Relaxed structures: amorphous Al71Si15B14 oxide

A learned potential made each cell by melting and quenching, and DFT then relaxed it at 0 K.

A cell of the glass, with its volume free (Al27B5O60Si6), relaxed in r2SCAN+rVV10:
98
Lattice="10.3824 0 0 0 10.3824 0 0 0 10.3824" pbc="T T T"
O 5.3 2.982 0.296
Al 2.458 5.002 0.332
Si 9.337 2.958 0.392
O 1.202 6.205 0.422
O 3.999 6.509 0.4
O 1.474 3.389 0.48
O 6.62 5.236 0.482
O 8.888 9.45 0.472
O 3.032 1.729 0.677
O 9.377 4.48 0.819
O 2.282 9.334 1.02
Al 9.998 6.039 1.265
B 2.438 2.845 1.401
O 9.701 1.859 1.54
O 3.378 4.035 1.579
B 4.314 7.089 1.627
O 5.733 7.185 1.712
O 8.341 6.748 1.927
Al 8.977 10.23 2.009
O 7.364 0.434 2.238
Al 4.893 3.322 2.209
Al 6.834 5.846 2.288
O 3.526 7.48 2.593
O 1.929 2.35 2.702
Al 2.537 8.929 2.651
O 5.075 1.629 2.882
O 6.327 4.236 2.907
O 0.137 5.845 2.953
Al 0.25 1.901 3.07
B 8.216 7.528 3.084
O 10.332 0.164 3.176
O 8.827 8.702 3.265
Si 6.415 0.816 3.427
O 1.131 8.222 3.478
O 2.998 10.332 3.621
Al 3.255 1.702 3.783
O 7.272 6.895 3.882
O 3.939 3.398 3.952
Si 0.784 6.718 4.097
O 7.35 1.909 4.361
Al 10.262 9.242 4.45
O 9.981 2.482 4.542
Al 6.966 3.646 4.492
O 6.036 10.059 4.458
O 1.996 6.055 4.891
O 4.756 5.621 5.075
O 3.773 8.453 5.079
O 10.061 7.34 5.225
Al 8.838 1.504 5.371
Si 4.313 4.103 5.358
O 7.77 4.813 5.409
Al 2.894 10.021 5.443
O 2.791 1.488 5.518
Al 3.487 6.797 5.46
Al 7.219 6.43 5.627
Al 5.344 9.054 5.644
O 9.252 10.205 5.734
O 5.713 3.306 5.8
O 1.265 9.498 5.766
O 6.041 7.599 6.23
O 3.195 3.957 6.503
O 4.329 10.12 6.739
Al 2.169 2.426 6.904
O 8.353 2.397 6.926
Al 9.834 7.191 6.982
O 3.092 6.664 7.144
O 8.121 6.927 7.141
Al 0.189 10.029 7.051
O 0.596 1.336 7.215
O 0.907 3.757 7.196
Al 6.652 2.955 7.3
Al 2.014 5.175 7.424
Al 9.974 2.713 7.664
O 6.597 9.645 7.695
O 0.563 6.195 7.902
Al 6.784 7.899 7.918
Si 5.292 0.144 8.028
O 10.193 8.604 7.991
O 5.617 1.759 8.07
O 6.566 4.197 8.502
O 2.843 2.187 8.565
O 5.308 7.19 8.741
Al 3.56 6.889 8.848
O 2.876 5.186 9.026
Al 0.714 7.28 9.324
O 2.288 8.193 9.285
O 10.141 2.437 9.407
O 1.417 0.055 9.491
O 4.564 0.052 9.457
Al 4.235 1.789 9.708
O 7.379 7.891 9.74
Al 1.557 1.804 9.785
Si 6.601 3.794 10.055
B 2.063 9.404 10.092
O 7.782 2.743 10.335
Al 6.005 6.847 10.31
O 9.596 7.291 10.253
B 8.616 8.273 10.302

A cell of the glass, with its volume free (Al27B5O60Si6), relaxed in r2SCAN+rVV10:
98
Lattice="10.2668 0 0 0 10.2668 0 0 0 10.2668" pbc="T T T"
O 8.627 1.146 0.131
O 3.482 3.503 0.093
O 3.292 6.259 0.139
O 8.618 8.63 0.072
Al 2.781 9.577 0.073
O 6.198 3.993 0.418
O 5.998 6.751 0.907
B 0.83 7.623 0.952
O 1.728 8.592 0.967
Si 5.039 0.749 1.326
Al 3.398 4.87 1.296
O 3.555 0.162 1.355
O 9.419 4.748 1.561
O 6.411 10.234 1.628
Al 7.913 0.926 1.699
Al 8.718 8.556 1.78
O 1.826 4.537 2.004
O 10.194 7.499 2.022
O 4.952 2.064 2.278
O 7.706 2.522 2.316
Al 6.184 3.571 2.316
O 4.719 4.866 2.465
Al 6.375 6.427 2.587
Al 9.15 6.128 2.658
O 7.869 7.374 2.712
B 1.569 3.47 2.75
O 8.847 10.022 2.753
O 7.317 4.933 2.903
O 0.371 2.744 3.028
Al 8.944 3.634 3.09
O 2.565 2.773 3.431
Al 4.162 2.173 4.006
O 9.809 5.273 4.005
O 5.409 6.762 3.983
Al 1.388 1.526 4.085
O 5.614 3.308 4.132
O 0.889 9.916 4.128
O 3.077 0.624 4.374
Al 4.929 5.049 4.445
Al 9.359 9.681 4.492
O 8.517 3.043 4.745
O 3.264 8.267 4.84
Si 2.327 9.537 4.916
O 5.98 9.494 5.041
Al 5.095 8.054 5.138
O 3.352 5.068 5.182
O 9.225 8.231 5.391
Al 6.922 3.324 5.524
Si 0.237 5.497 5.488
O 8.54 0.533 5.603
O 1.284 6.708 5.55
O 0.755 1.624 5.721
O 3.708 2.603 5.793
O 0.875 4.088 5.937
O 6.08 4.84 5.886
O 6.105 1.749 6.073
Al 9.328 2.099 6.125
Al 6.896 0.085 6.213
Al 2.926 6.559 6.19
Al 2.565 3.938 6.471
O 9.297 5.841 6.537
O 4.608 7.075 6.523
O 7.12 7.299 6.633
Si 8.703 7.362 6.649
O 1.863 9.705 6.561
Si 4.713 1.995 6.932
O 8.089 3.035 7.067
Al 6.004 6.069 7.15
Al 1.371 1.116 7.379
O 4.23 0.594 7.55
O 2.771 5.346 7.594
O 2.249 2.589 7.835
B 2.027 9.031 7.814
O 9.948 1.429 7.947
O 6.787 9.972 7.899
O 5.03 3.126 8.022
O 2.237 7.733 7.984
O 9.179 7.914 8.135
B 8.101 3.815 8.167
O 7.218 4.801 8.301
Al 5.336 10.165 8.736
O 5.543 6.338 8.832
O 1.923 10.025 8.788
Al 2.047 6.166 9.014
O 9.007 3.542 9.239
O 1.091 4.655 9.373
B 8.759 7.668 9.41
Si 9.648 1.943 9.496
Al 1.979 3.174 9.468
O 4.366 8.912 9.642
Al 5.074 3.037 9.725
O 8.457 6.304 9.843
Al 6.767 5.559 9.895
O 5.272 1.269 10.007
Al 4.73 7.231 10.045
O 0.829 2.096 10.2
Al 9.862 5.145 10.183
O 0.666 6.768 10.166

A cell of the glass, with its volume free (Al28B6O61Si5), relaxed in r2SCAN+rVV10:
100
Lattice="10.4915 0 0 0 10.4915 0 0 0 10.4915" pbc="T T T"
O 1.438 7.952 0.038
O 8.23 7.521 0.133
Al 0.091 9.029 0.263
O 3.621 9.938 0.281
O 0.707 0.234 0.387
Al 5.338 4.109 0.437
B 2.613 7.572 0.531
Al 4.937 6.748 0.967
Al 2.362 0.356 1.068
O 8.513 1.151 1.052
O 1.583 4.876 1.092
O 6.033 7.915 1.68
Al 8.017 8.071 1.736
O 5.549 2.71 1.829
O 4.613 5.18 1.776
O 3.272 7.764 1.761
O 9.827 8.647 1.792
O 3.499 1.491 1.86
B 4.84 1.41 2.001
O 7.788 4.177 2.121
O 5.63 0.367 2.285
O 1.868 9.665 2.383
O 1.205 2.724 2.63
Si 1.394 4.316 2.576
Al 8.345 0.638 2.675
Si 6.8 3.139 2.855
B 2.791 8.642 2.892
Al 5.709 9.169 2.907
O 8.292 6.842 2.985
O 7.669 9.439 2.997
Al 8.797 5.204 3.091
Al 0.289 9.198 3.2
O 0.041 4.923 3.336
O 9.995 0.393 3.35
Al 4.404 4.994 3.458
O 3.955 9.345 3.546
O 7.531 1.93 3.575
O 2.625 4.88 3.584
O 1.962 7.88 3.806
Al 0.555 1.697 3.855
O 5.932 4.162 3.919
O 6.24 7.962 4.232
Al 8.112 8.081 4.279
O 4.318 6.425 4.531
O 9.935 8.408 4.52
Al 3.526 0.3 4.569
O 1.781 0.709 4.644
O 4.545 1.699 4.798
O 8.545 4.809 4.834
Al 2.483 6.498 4.775
O 10.427 2.698 5.141
B 5.477 7.137 5.149
Al 10.277 4.464 5.294
Al 6.891 4.601 5.431
O 1.217 5.525 5.663
O 6.322 6.17 5.874
O 8.254 7.829 6.004
Si 5.229 2.115 6.226
O 3.231 10.08 6.203
Al 1.561 0.12 6.323
O 6.37 3.258 6.326
O 5.217 8.076 6.263
Al 9.945 8.189 6.322
O 2.728 7.266 6.585
O 6.024 0.758 6.684
O 8.744 1.09 6.658
Al 9.963 2.291 6.888
O 0.521 9.4 6.867
Al 6.822 7.748 6.966
Al 3.773 8.639 6.992
O 9.894 4.065 7.085
O 1.161 1.589 7.24
O 4.067 2.527 7.276
Al 1.497 6.282 7.262
Si 7.449 0.532 7.399
O 10.314 6.811 7.489
O 7.433 9.43 7.688
Al 10.049 5.21 8.409
O 7.193 7.158 8.508
O 4.292 9.139 8.512
B 1.109 1.735 8.642
O 1.43 5.229 8.701
O 7.46 1.272 8.886
O 10.284 1.963 8.997
Al 3.791 2.411 8.953
O 2.227 1.754 9.386
Al 7.716 8.762 9.372
O 5.081 1.193 9.486
B 6.389 1.885 9.471
O 8.91 5.03 9.612
O 9.293 9.647 9.662
Al 7.592 6.075 9.815
Si 4.843 9.966 9.75
O 6.365 3.128 9.881
O 3.8 3.881 9.954
Al 2.496 5.078 10.137
O 6.316 9.51 10.139
Al 9.567 0.873 10.24
O 3.42 6.648 10.304
O 6.029 5.695 10.451

A cell of the glass, with its volume free (Al27B5O60Si6), relaxed in r2SCAN+rVV10:
98
Lattice="10.1318 0 0 0 10.1318 0 0 0 10.1318" pbc="T T T"
O 1.578 5.356 0.243
Al 3.022 6.588 0.247
Al 7.453 2.699 0.283
Al 2.059 3.643 0.273
O 2.023 8.068 0.283
O 6.629 1.125 0.439
B 4.851 3.859 0.481
O 4.782 6.661 0.54
O 9.346 0.866 0.579
O 7.226 6.253 0.836
Al 7.912 9.612 0.798
O 9.378 8.272 0.994
Al 2.857 9.564 1.024
O 3.714 1.143 1.177
Si 6.062 7.215 1.415
O 6.498 8.739 1.493
B 1.406 5.687 1.623
O 1.4 0.111 1.793
O 8.157 3.104 1.781
O 4.723 3.65 1.812
Si 10.069 0.668 2.029
O 2.008 3.324 1.993
O 2.695 6.03 2.079
O 0.242 5.83 2.195
O 3.683 8.6 2.287
Al 3.594 2.362 2.502
Al 9.607 7.381 2.505
O 8.756 9.957 2.633
O 5.612 6.537 2.911
O 10.067 1.952 3.014
Al 3.948 6.02 3.289
Si 8.35 2.998 3.358
O 5.075 1.848 3.538
O 0.764 8.104 3.518
Al 1.084 3.227 3.566
B 3.485 8.61 3.584
O 6.991 4.114 3.724
O 8.28 7.046 3.656
Al 7.017 5.863 3.767
O 9.497 3.961 4.04
O 2.574 2.248 4.12
Al 8.03 0.052 4.211
O 7.79 1.78 4.309
Al 5.537 3.352 4.325
O 4.17 4.565 4.285
O 3.409 7.413 4.337
O 3.55 9.768 4.348
Al 5.22 0.344 4.477
O 6.528 9.404 4.498
O 1.425 4.483 4.913
Si 0.549 8.88 4.863
O 1.03 0.285 5.125
O 9.082 9.058 5.182
Al 2.737 0.977 5.364
O 6.738 6.153 5.486
Al 2.981 4.361 5.648
Al 8.022 7.53 5.558
Al 9.877 4.6 5.707
O 4.596 1.137 5.932
O 9.306 6.332 6.117
Al 3.029 7.639 6.097
O 5.693 3.434 6.163
O 1.355 8.3 6.214
O 8.258 3.795 6.325
O 3.396 5.898 6.493
Al 6.823 4.87 6.716
O 3.157 3.264 6.905
O 4.194 8.557 6.91
Si 5.41 2.002 7.038
O 2.368 0.8 7.116
O 7.658 8.274 7.066
Al 0.819 10.126 7.087
O 9.793 1.343 7.284
O 6.88 1.47 7.299
Al 8.374 2.36 7.33
O 0.282 4.647 7.46
B 4.114 5.877 7.697
Si 9.456 5.913 7.773
O 5.366 5.384 7.876
Al 2.819 2.151 8.135
O 7.847 5.524 8.178
B 7.331 8.459 8.335
O 4.595 1.764 8.499
Al 4.571 8.26 8.544
O 3.508 6.707 8.63
O 10.035 7.055 8.674
O 6.218 7.67 8.831
O 0.608 9.801 8.822
Al 10.013 1.389 9.142
O 8.621 2.653 9.078
O 7.923 9.309 9.183
O 1.497 2.348 9.34
Al 6.512 5.829 9.385
O 4.154 9.458 9.736
O 3.709 3.898 9.826
Al 0.357 8.307 9.752
O 6.132 3.971 9.995
Al 4.988 0.843 10.09

A cell of the glass, with its volume free (Al27B5O60Si6), relaxed in r2SCAN+rVV10:
98
Lattice="10.2271 0 0 0 10.2271 0 0 0 10.2271" pbc="T T T"
O 6.805 8.489 0.192
O 3.873 3.416 0.265
Al 5.958 6.843 0.292
O 9.902 0.453 0.497
O 8.62 4.268 0.652
O 5.667 0.696 0.865
Al 2.332 2.771 0.926
Al 4.075 0.093 1.072
O 5.695 5.181 1.076
B 6.436 1.86 1.187
Al 8.447 7.985 1.161
O 2.631 1.094 1.391
O 7.526 6.575 1.665
O 9.89 7.043 1.775
O 7.726 1.627 1.921
Al 4.608 4.03 1.925
Al 9.054 0.494 2.014
Al 8.938 5.338 2.03
O 5.803 2.746 2.157
B 0.867 7.566 2.271
O 1.135 8.869 2.298
O 2.887 3.553 2.452
O 5.164 7.518 2.546
O 8.345 9.158 2.538
O 3.721 9.399 2.601
Al 1.995 0.113 2.769
O 0.216 4.785 2.77
O 1.755 6.666 2.845
Al 6.245 6.108 2.909
O 0.277 0.858 2.988
B 1.266 5.472 3.291
B 4.328 8.307 3.272
Al 7.258 2.673 3.366
O 7.72 4.538 3.369
O 5.036 4.89 3.514
Al 2.423 3.116 4.101
O 2.611 1.244 4.152
O 7.226 6.922 4.239
Al 7.703 8.667 4.198
O 8.5 1.725 4.306
Si 10.06 1.515 4.415
O 0.665 2.886 4.45
O 1.797 4.953 4.475
O 4.081 8.106 4.646
O 6.046 2.463 4.712
O 6.658 9.825 4.845
Al 5.199 3.969 5.005
Al 7.785 5.359 5.094
O 9.678 6.035 5.056
Al 0.158 4.377 5.291
O 9.135 8.588 5.417
O 3.564 3.554 5.459
O 0.409 0.693 5.657
Al 6.078 0.959 5.687
Al 2.624 0.668 5.823
O 8.721 3.905 5.781
O 2.016 9.093 5.829
O 6.237 4.92 6.04
Si 3.247 7.971 6.037
Si 9.277 7.127 6.179
O 4.408 0.559 6.256
O 3.003 6.449 6.442
Al 2.669 4.755 6.487
Al 0.287 9.366 6.481
O 1.088 4.046 6.746
O 7.948 6.487 6.777
O 7.093 1.676 7.11
Al 8.419 2.883 7.165
O 0.191 7.59 7.218
O 2.346 1.238 7.517
O 3.727 8.603 7.545
Al 6.837 5.393 7.718
Al 4.014 0.317 8.037
O 10.168 10.023 8.042
Al 1.404 2.74 8.054
O 3.013 3.871 8.061
O 9.821 2.546 8.173
O 7.928 4.074 8.37
O 4.731 1.901 8.574
O 5.503 4.425 8.615
O 5.786 9.887 8.571
Al 6.482 1.401 8.778
Si 4.3 3.448 8.916
Al 0.309 7.136 8.979
O 0.038 5.502 9.091
Si 3.356 8.16 9.155
O 7.823 0.111 9.317
O 7.018 6.147 9.311
O 1.865 7.718 9.36
Si 9.444 9.915 9.421
Al 9.711 3.933 9.464
B 6.714 9.451 9.477
O 3.527 9.732 9.693
O 4.425 7.213 9.806
O 9.352 8.289 9.801
O 1.159 3.099 9.919
Al 6.992 4.385 10.012
O 6.726 2.559 10.128
